Relaxed crystal structures

Nd2CuO4 (Cmce), relaxed in r2SCAN:
{"group": "Cmce", "cell": {"a": 5.212, "b": 12.82, "c": 5.48}, "sites": [["Nd", "8f", 0, 0.1384, 0.4843], ["Cu", "4a", 0, 0, 0], ["O", "8e", 0.25, 0.4863, 0.25], ["O", "8f", 0, 0.1855, 0.0636]]}

CuCdO2 (C2), relaxed in r2SCAN:
{"group": "I2", "cell": {"a": 5.247, "b": 3.44, "c": 10.681, "beta": 99.4}, "sites": [["Cu", "4c", 0.2497, 0.25, 0.8705], ["Cd", "4c", 0.7461, 0.7283, 0.8825], ["O", "2a", 0, 0.2767, 0], ["O", "2b", 0.5, 1.0223, 0], ["O", "4c", 0.0335, 0.593, 0.7565]]}

CuCdO2 (C2), relaxed in r2SCAN:
{"group": "C2", "cell": {"a": 10.867, "b": 5.222, "c": 3.481, "beta": 100.86}, "sites": [["Cu", "4c", 0.1195, 0, 0.3708], ["Cd", "4c", 0.1353, 0.4931, 0.8601], ["O", "2a", 0, 0.1891, 0], ["O", "2b", 0, 0.7527, 0.5], ["O", "4c", 0.2384, 0.2862, 0.3789]]}

Cu3Au2O6 (C2), relaxed in r2SCAN:
{"group": "C2", "cell": {"a": 11.309, "b": 4.301, "c": 12.309, "beta": 111.54}, "sites": [["Cu", "4c", 0.8725, 0, 0.048], ["Cu", "4c", 0.8725, -0.0025, 0.7125], ["Cu", "4c", 0.8768, 0.0143, 0.3645], ["Au", "4c", 0.8741, 0.5112, 0.877], ["Au", "4c", 0.875, 0.4952, 0.5427], ["O", "2a", 0, 0.2435, 0], ["O", "4c", 0.0099, 0.2169, 0.3365], ["O", "4c", 0.0039, 0.7817, 0.167], ["O", "2b", 0, 0.7548, 0.5], ["O", "4c", 0.7565, 0.2582, 0.9289], ["O", "4c", 0.746, 0.2603, 0.5895], ["O", "4c", 0.7496, 0.2536, 0.2549]]}

Cu3Au2O6 (C2), relaxed in r2SCAN:
{"group": "C2", "cell": {"a": 11.252, "b": 4.234, "c": 12.387, "beta": 111.19}, "sites": [["Au", "4c", 0.8755, 0.0147, 0.0466], ["Au", "4c", 0.872, 0, 0.7018], ["Cu", "4c", 0.8723, 0.5165, 0.8713], ["Cu", "4c", 0.8781, 0.5081, 0.5396], ["Cu", "4c", 0.8781, 0.0102, 0.3756], ["O", "2a", 0, 0.2797, 0], ["O", "4c", 1.0052, 0.2512, 0.3462], ["O", "4c", 0.0033, 0.7518, 0.1684], ["O", "2b", 0, 0.7594, 0.5], ["O", "4c", 0.7548, 0.2695, 0.9164], ["O", "4c", 0.7456, 0.2627, 0.5764], ["O", "4c", 0.7496, 0.2263, 0.2543]]}

Cu3Au2O6 (C2), relaxed in r2SCAN:
{"group": "C2", "cell": {"a": 11.372, "b": 4.154, "c": 12.598, "beta": 111.98}, "sites": [["Cu", "4c", 0.8729, 0.0026, 0.0493], ["Cu", "4c", 0.8743, 0, 0.7066], ["Cu", "4c", 0.8728, 0.4853, 0.5402], ["Au", "4c", 0.8737, 0.5166, 0.8772], ["Au", "4c", 0.8769, 0.0009, 0.3721], ["O", "2a", 0, 0.2478, 0], ["O", "4c", 0.0122, 0.2356, 0.3415], ["O", "4c", 0.0052, 0.7876, 0.1679], ["O", "2b", 0, 0.7244, 0.5], ["O", "4c", 0.7569, 0.2578, 0.9287], ["O", "4c", 0.7489, 0.2446, 0.5809], ["O", "4c", 0.7504, 0.2687, 0.2524]]}

Cu4Au2O7 (C2), relaxed in r2SCAN:
{"group": "C2", "cell": {"a": 11.303, "b": 4.234, "c": 13.396, "beta": 90.54}, "sites": [["Cu", "4c", 0.8526, 0, 0.9589], ["Cu", "4c", 0.9956, -0.0022, 0.2489], ["Cu", "4c", 0.1459, 0.0154, 0.5368], ["Cu", "4c", 0.2194, 0.5095, 0.6843], ["Au", "4c", 0.9258, 0.5116, 0.1064], ["Au", "4c", 0.0698, 0.5013, 0.3913], ["O", "2a", 0, 0.2396, 0], ["O", "4c", 0.0673, 0.7783, 0.1436], ["O", "4c", 0.1356, 0.2157, 0.2895], ["O", "4c", 0.2151, 0.7582, 0.4285], ["O", "4c", 0.786, 0.2577, 0.0614], ["O", "4c", 0.8582, 0.7562, 0.2199], ["O", "4c", 0.9213, 0.2582, 0.3546], ["O", "2b", 0, 0.7877, 0.5]]}

Cu4Au2O7 (C2), relaxed in r2SCAN:
{"group": "C2", "cell": {"a": 11.212, "b": 4.18, "c": 13.646, "beta": 91.08}, "sites": [["Cu", "4c", 0.8524, -0.0086, 0.9571], ["Cu", "4c", 0.0723, 0.5064, 0.4001], ["Cu", "4c", 0.1444, 0.0026, 0.5326], ["Cu", "4c", 0.2185, 0.5, 0.6763], ["Au", "4c", 0.9257, 0.4994, 0.1059], ["Au", "4c", 1.0001, -0.0046, 0.2588], ["O", "2a", 0, 0.232, 0], ["O", "4c", 0.0724, 0.757, 0.1469], ["O", "4c", 0.1418, 0.2444, 0.3036], ["O", "4c", 0.216, 0.75, 0.4313], ["O", "4c", 0.7866, 0.2434, 0.0605], ["O", "4c", 0.8536, 0.737, 0.2179], ["O", "4c", 0.9248, 0.2621, 0.3649], ["O", "2b", 0, 0.7645, 0.5]]}

Cu4Au2O7 (C2), relaxed in r2SCANh:
{"group": "C2", "cell": {"a": 11.162, "b": 4.196, "c": 13.598, "beta": 91.86}, "sites": [["Cu", "4c", 0.8505, 1.0051, 0.9571], ["Cu", "4c", 0.0733, 0.5037, 0.3998], ["Cu", "4c", 0.145, -0.0055, 0.5321], ["Cu", "4c", 0.2174, 0.4914, 0.6772], ["Au", "4c", 0.9267, 0.5065, 0.1061], ["Au", "4c", 0.0006, 0.9957, 0.2591], ["O", "2a", 0, 0.2489, 0], ["O", "4c", 0.0715, 0.7696, 0.1461], ["O", "4c", 0.1426, 0.2418, 0.303], ["O", "4c", 0.2166, 0.7468, 0.4307], ["O", "4c", 0.7875, 0.2492, 0.0633], ["O", "4c", 0.8557, 0.7327, 0.2187], ["O", "4c", 0.9266, 0.2502, 0.3662], ["O", "2b", 0, 0.7557, 0.5]]}

Cu5Au4O11 (C2), relaxed in r2SCAN:
{"group": "C2", "cell": {"a": 11.332, "b": 4.235, "c": 21.47, "beta": 97.35}, "sites": [["Cu", "4c", 0.908, 0.503, 0.9309], ["Cu", "4c", 0.0024, 0.5, 0.7462], ["Cu", "4c", 0.0862, 0.4865, 0.5737], ["Cu", "4c", 0.1851, 0.5037, 0.3843], ["Cu", "4c", 0.2791, 0.5003, 0.2014], ["Au", "4c", 0.8625, 0.0008, 0.025], ["Au", "4c", 0.9537, -0.0128, 0.8391], ["Au", "4c", 0.1365, 0.0065, 0.4768], ["Au", "4c", 0.2306, -0.0114, 0.2945], ["O", "2a", 0, 0.261, 0], ["O", "4c", 0.043, 0.7363, 0.9092], ["O", "4c", 0.0853, 0.2428, 0.811], ["O", "4c", 0.1377, 0.7436, 0.7336], ["O", "4c", 0.1834, 0.247, 0.6334], ["O", "4c", 0.2216, 0.7418, 0.5487], ["O", "4c", 0.7775, 0.2599, 0.9549], ["O", "4c", 0.8203, 0.7151, 0.8633], ["O", "4c", 0.8613, 0.2563, 0.7728], ["O", "4c", 0.904, 0.719, 0.6818], ["O", "4c", 0.9459, 0.2823, 0.5894], ["O", "2b", 0, 0.7447, 0.5]]}

CuFeO2 (Cc), relaxed in r2SCANh:
{"group": "Cc", "cell": {"a": 6.449, "b": 6.433, "c": 5.561, "beta": 126.27}, "sites": [["Fe", "4a", 0, 0.8763, 0], ["Cu", "4a", 0.491, 0.8637, 0.0038], ["O", "4a", 0.8873, 0.8937, 0.2431], ["O", "4a", 0.3609, 0.8618, 0.2579]]}

CuTiO3 (Cc), relaxed in r2SCANh:
{"group": "Cc", "cell": {"a": 8.473, "b": 5.23, "c": 5.447, "beta": 122.31}, "sites": [["Ti", "4a", 0, 0.2598, 0], ["Cu", "4a", 0.2999, 0.2511, 0.8718], ["O", "4a", 0.2441, 0.1438, 0.1645], ["O", "4a", 0.9256, 0.0838, 0.2061], ["O", "4a", 0.0491, 0.583, 0.1702]]}

Y2Cu2O5 (Pna21), relaxed in r2SCAN:
{"group": "Pna2_1", "cell": {"a": 10.803, "b": 3.506, "c": 12.452}, "sites": [["Y", "4a", 0.2074, 0.2195, 0], ["Y", "4a", 0.0429, 0.2203, 0.328], ["Cu", "4a", 0.9884, 0.66, 0.1119], ["Cu", "4a", 0.2622, 0.6557, 0.2156], ["O", "4a", 0.1753, 0.7233, 0.3538], ["O", "4a", 0.3232, 0.7164, 0.0656], ["O", "4a", 0.1248, 0.3466, 0.1639], ["O", "4a", 0.4275, 0.7777, 0.2614], ["O", "4a", 0.425, 0.2265, 0.4735]]}
